Relaxed surfaces of MnFeGe2Co4 (R-3m)

Miller indices refer to the conventional cell with roughly a = 4.0 Å, c = 19.7 Å. A slab's termination, or an adsorbate's site, needn't be the most stable one. Unless it was free, the lattice is the bulk crystal's, which may come from another functional.

A (11-20) slab (16 Co, 4 Fe, 8 Ge and 4 Mn atoms, net moment 42.3 μB), relaxed in RPBE:
32
Lattice="7.0926 0 0 -2.3637 6.6863 0 0 0 20.4217" pbc="T T F"
Ge 4.762 1.664 7.048
Ge -0.033 5.022 7.048
Mn 0 0 7.073
Co -0.012 2.566 7.238
Fe 2.364 3.343 7.173
Co 4.741 4.121 7.238
Co 2.437 0.833 7.264
Co 2.292 5.853 7.264
Fe 3.546 0 9.22
Co 5.873 0.834 9.18
Ge 1.143 1.659 9.181
Co 3.529 2.493 9.18
Mn -1.182 3.343 9.219
Co 1.2 4.193 9.18
Ge 3.586 5.028 9.181
Co -1.144 5.853 9.18
Mn 0 0 11.203
Co 2.382 0.85 11.242
Ge 4.767 1.684 11.24
Co 0.037 2.509 11.242
Fe 2.364 3.343 11.201
Co 4.692 4.177 11.242
Ge -0.039 5.002 11.24
Co 2.347 5.836 11.242
Fe 3.546 0 13.249
Co 5.923 0.778 13.183
Co 3.474 2.51 13.158
Co 1.255 4.176 13.158
Co -1.194 5.909 13.183
Mn -1.182 3.343 13.348
Ge 1.149 1.679 13.374
Ge 3.58 5.007 13.374

A (11-20) slab with H added as an adsorbate (16 Co, 4 Fe, 8 Ge, 1 H and 4 Mn atoms, net moment 41.8 μB), relaxed in RPBE with the first 16 atoms held:
33
Lattice="-2.3637 6.6863 0 -7.0926 0 0 0 0 20.4217" pbc="T T F"
Mn 0 0 5.823
Ge -2.331 1.664 5.798
Ge -7.126 5.022 5.798
Fe -4.728 3.343 5.923
Co -4.655 0.833 6.014
Co -7.105 2.566 5.988
Co -2.351 4.121 5.988
Co -4.801 5.853 6.014
Co -1.219 0.834 7.93
Ge -5.949 1.659 7.931
Co -3.564 2.493 7.93
Co -5.892 4.193 7.93
Ge -3.507 5.028 7.931
Co -8.237 5.853 7.93
Fe -3.546 0 7.97
Mn -1.182 3.343 7.969
Mn -0.009 0.003 9.953
Co -4.711 0.842 9.996
Ge -2.328 1.685 9.959
Co -7.059 2.511 9.994
Fe -4.722 3.335 9.952
Co -2.4 4.176 9.996
Ge -7.133 5 9.998
Co -4.755 5.836 9.995
Co -1.193 0.8 11.933
Co -3.597 2.495 11.919
Co -5.82 4.162 11.901
Co -8.305 5.919 11.928
Fe -5.924 6.673 12.036
Ge -5.948 1.678 12.122
Mn -8.265 3.361 12.125
Ge -3.519 5.015 12.121
H -2.51 1.469 12.853

A (11-20) slab with N added as an adsorbate (16 Co, 4 Fe, 8 Ge, 4 Mn and 1 N atoms, net moment 40.5 μB), relaxed in RPBE with the first 16 atoms held:
33
Lattice="-2.3637 6.6863 0 -7.0926 0 0 0 0 20.4217" pbc="T T F"
Mn 0 0 5.823
Ge -2.331 1.664 5.798
Ge -7.126 5.022 5.798
Fe -4.728 3.343 5.923
Co -4.655 0.833 6.014
Co -7.105 2.566 5.988
Co -2.351 4.121 5.988
Co -4.801 5.853 6.014
Co -1.219 0.834 7.93
Ge -5.949 1.659 7.931
Co -3.564 2.493 7.93
Co -5.892 4.193 7.93
Ge -3.507 5.028 7.931
Co -8.237 5.853 7.93
Fe -3.546 0 7.97
Mn -1.182 3.343 7.969
Ge -2.329 1.677 9.922
Co -4.677 0.871 10.028
Co -7.096 2.493 10.027
Fe -4.776 3.37 9.951
Co -2.413 4.132 10.023
Ge -7.137 5.003 9.981
Co -4.75 5.874 10.028
Mn -9.425 6.657 9.959
Co -5.906 4.245 11.91
Co -8.2 5.872 11.946
Co -1.01 0.717 12.026
Co -3.707 2.62 11.98
Fe -3.489 0.091 12.113
Ge -5.921 1.696 12.114
Ge -3.506 5.019 12.111
Mn -1.235 3.279 12.213
N -2.375 1.648 12.697

A (11-20) slab (16 Co, 4 Fe, 8 Ge and 4 Mn atoms, net moment 42 μB), relaxed in RPBE with the first 16 atoms held:
32
Lattice="-2.3637 6.6863 0 -7.0926 0 0 0 0 20.4217" pbc="T T F"
Mn 0 0 5.823
Ge -2.331 1.664 5.798
Ge -7.126 5.022 5.798
Fe -4.728 3.343 5.923
Co -4.655 0.833 6.014
Co -7.105 2.566 5.988
Co -2.351 4.121 5.988
Co -4.801 5.853 6.014
Co -1.219 0.834 7.93
Ge -5.949 1.659 7.931
Co -3.564 2.493 7.93
Co -5.892 4.193 7.93
Ge -3.507 5.028 7.931
Co -8.237 5.853 7.93
Fe -3.546 0 7.97
Mn -1.182 3.343 7.969
Fe -4.727 3.34 9.95
Mn -0.003 0 9.953
Co -4.711 0.847 9.99
Ge -2.327 1.681 9.992
Co -7.057 2.511 9.992
Co -2.4 4.174 9.993
Ge -7.132 5.002 9.994
Co -4.749 5.833 9.99
Co -1.175 0.776 11.933
Co -3.619 2.505 11.907
Co -5.835 4.168 11.907
Co -8.296 5.908 11.934
Fe -5.914 6.679 12.001
Ge -5.947 1.676 12.122
Mn -1.182 3.342 12.106
Ge -3.515 5.004 12.122
